Relaxed surfaces of Mg3WN4 (Pmn21)

Miller indices refer to the conventional cell with roughly a = 6.8 Å, b = 5.8 Å, c = 5.3 Å. A slab's termination, or an adsorbate's site, needn't be the most stable one. Unless it was free, the lattice is the bulk crystal's, which may come from another functional.

A (010) slab (12 Mg, 16 N and 4 W atoms), relaxed in r2SCAN+rVV10:
32
Lattice="5.2255 0 0 0 6.7233 0 0 0 24.4021" pbc="T T F"
N 3.223 1.809 7.463
N 3.223 4.914 7.463
Mg 5.208 1.692 7.582
Mg 5.208 5.031 7.582
Mg 2.689 0 8.293
N 0.765 3.362 8.298
W 2.649 3.362 8.283
N 0.598 0 8.488
N 3.196 3.362 10.098
W 0.033 0 10.297
N 3.416 0 10.295
Mg 0.065 3.362 10.268
N 0.591 1.548 11.18
Mg 2.694 1.704 11.202
Mg 2.694 5.019 11.202
N 0.591 5.175 11.18
Mg 0.081 1.658 13.2
N 3.204 1.813 13.222
N 3.204 4.91 13.222
Mg 0.081 5.066 13.2
Mg 2.677 0 14.134
N 0.803 3.362 14.107
W 2.645 3.362 14.105
N 0.583 0 14.304
N 3.211 3.362 15.914
W 0.036 0 16.119
N 3.378 0 16.104
Mg 0.076 3.362 16.109
Mg 2.595 1.669 16.82
Mg 2.595 5.054 16.82
N 0.61 1.552 16.939
N 0.61 5.171 16.939

A (110) slab (18 Mg, 24 N and 6 W atoms), relaxed in r2SCAN+rVV10:
48
Lattice="5.2255 0 0 0 8.8868 0 0 0 27.1619" pbc="T T F"
N 0.62 8.353 7.473
Mg 2.607 8.152 7.557
N 3.226 6.263 7.877
Mg 5.224 6.488 7.869
N 0.626 2.372 8.55
Mg 2.619 2.502 8.627
W 0.039 0.646 8.787
N 3.378 0.661 8.782
N 0.784 5.669 9.523
W 2.643 5.671 9.532
Mg 0.072 3.781 9.932
N 3.217 3.921 9.916
N 0.57 0.027 10.496
Mg 2.68 8.853 10.637
N 3.189 6.85 10.882
Mg 0.074 6.955 11.01
Mg 2.687 3.186 11.807
N 0.582 3.282 11.897
Mg 0.075 1.271 12.08
N 3.2 1.201 12.224
Mg 2.682 6.34 12.83
N 0.587 6.201 12.894
W 0.027 4.448 13.246
N 3.401 4.461 13.265
N 0.788 0.596 13.897
W 2.639 0.61 13.915
Mg 0.069 7.604 14.332
N 3.2 7.743 14.268
N 0.587 3.857 14.938
Mg 2.688 3.786 15.082
N 3.195 1.776 15.265
Mg 0.074 1.872 15.355
Mg 2.687 6.99 16.152
N 0.577 7.095 16.28
Mg 0.067 5.091 16.525
N 3.183 5.031 16.666
N 0.604 1.136 17.245
Mg 2.684 1.277 17.23
W 0.031 8.273 17.63
N 3.396 8.276 17.639
N 0.765 4.397 18.38
W 2.652 4.411 18.375
Mg 0.006 2.555 18.535
N 3.239 2.686 18.612
Mg 2.611 7.456 19.293
N 0.614 7.682 19.285
Mg 5.22 5.792 19.605
N 3.233 5.591 19.689

A (120) slab (24 Mg, 32 N and 8 W atoms), relaxed in r2SCAN+rVV10:
64
Lattice="5.2255 0 0 0 14.6486 0 0 0 26.2891" pbc="T T F"
N 3.241 3.76 7.482
Mg 5.225 3.991 7.541
N 0.63 5.883 7.738
Mg 2.616 5.648 7.757
N 3.222 0.92 8.749
Mg 5.21 0.875 8.902
N 0.77 2.693 8.86
W 2.651 2.671 8.866
W 0.046 6.611 9.342
N 3.385 6.626 9.34
N 0.633 8.33 9.62
Mg 2.626 8.436 9.719
N 3.211 12.256 10.185
Mg 5.209 12.4 10.243
Mg 2.683 14.255 10.238
N 0.59 14.318 10.405
N 3.186 3.41 10.526
Mg 0.071 3.49 10.678
N 0.575 5.504 10.79
Mg 2.685 5.388 10.886
Mg 0.072 9.244 11.365
N 3.222 9.395 11.377
N 0.78 11.163 11.57
W 2.644 11.18 11.567
W 0.029 0.39 12.069
N 3.411 0.39 12.073
Mg 2.694 2.326 12.215
N 0.584 2.166 12.252
Mg 0.085 6.197 12.677
N 3.199 6.076 12.795
Mg 2.684 8.118 12.93
N 0.587 8.169 13.072
N 3.199 11.871 13.217
Mg 0.072 11.921 13.359
N 0.586 13.964 13.494
Mg 2.698 13.843 13.612
N 3.197 3.226 14.037
Mg 0.081 3.065 14.074
N 0.798 5.001 14.216
W 2.642 5.001 14.22
W 0.031 8.86 14.722
N 3.393 8.877 14.719
N 0.609 10.644 14.912
Mg 2.684 10.796 14.924
Mg 0.072 0.003 15.403
N 3.188 14.536 15.499
Mg 2.684 1.901 15.611
N 0.573 1.981 15.763
N 3.203 5.722 15.884
Mg 2.597 7.64 16.046
Mg 0.071 5.784 16.051
N 0.598 7.784 16.104
Mg 0.013 11.604 16.571
N 3.245 11.71 16.669
N 0.772 13.414 16.949
W 2.659 13.429 16.947
W 0.038 2.72 17.423
N 3.382 2.698 17.43
Mg 2.597 4.516 17.387
N 0.609 4.471 17.54
Mg 0.004 14.392 18.532
N 3.243 14.156 18.551
Mg 2.612 1.4 18.748
N 0.628 1.632 18.807

A (010) slab (18 Mg, 24 N and 6 W atoms), relaxed in r2SCAN+rVV10 with the first 20 atoms held:
48
Lattice="5.2255 0 0 0 6.7233 0 0 0 30.2135" pbc="T T F"
Mg 2.678 1.697 11.221
Mg 2.678 5.027 11.221
Mg 0.065 1.665 13.181
N 3.194 1.808 13.23
N 3.194 4.916 13.23
Mg 0.065 5.058 13.181
N 0.782 3.362 14.103
W 2.634 3.362 14.117
Mg 2.681 0 14.161
N 0.578 0 14.312
N 3.191 3.362 15.901
W 0.021 0 16.097
N 3.395 0 16.111
Mg 0.068 3.362 16.052
N 0.582 1.554 16.984
Mg 2.678 1.697 17.032
Mg 2.678 5.027 17.032
N 0.582 5.169 16.984
Mg 0.065 1.665 18.993
Mg 0.065 5.058 18.993
N 3.207 1.81 7.472
N 3.207 4.913 7.472
Mg 5.191 1.694 7.584
Mg 5.191 5.03 7.584
Mg 2.673 0 8.297
N 0.748 3.362 8.303
W 2.633 3.362 8.294
N 0.581 0 8.486
N 3.176 3.362 10.11
W 0.016 0 10.293
N 3.401 0 10.298
Mg 0.046 3.362 10.268
N 0.577 1.547 11.177
N 0.577 5.176 11.177
N 3.19 1.814 19.037
N 3.19 4.909 19.037
Mg 2.659 0 19.946
N 0.788 3.362 19.916
W 2.629 3.362 19.92
N 0.563 0 20.104
N 3.194 3.362 21.727
W 0.02 0 21.92
N 3.361 0 21.911
Mg 0.06 3.362 21.917
Mg 2.579 1.668 22.63
Mg 2.579 5.055 22.63
N 0.594 1.552 22.742
N 0.594 5.172 22.742
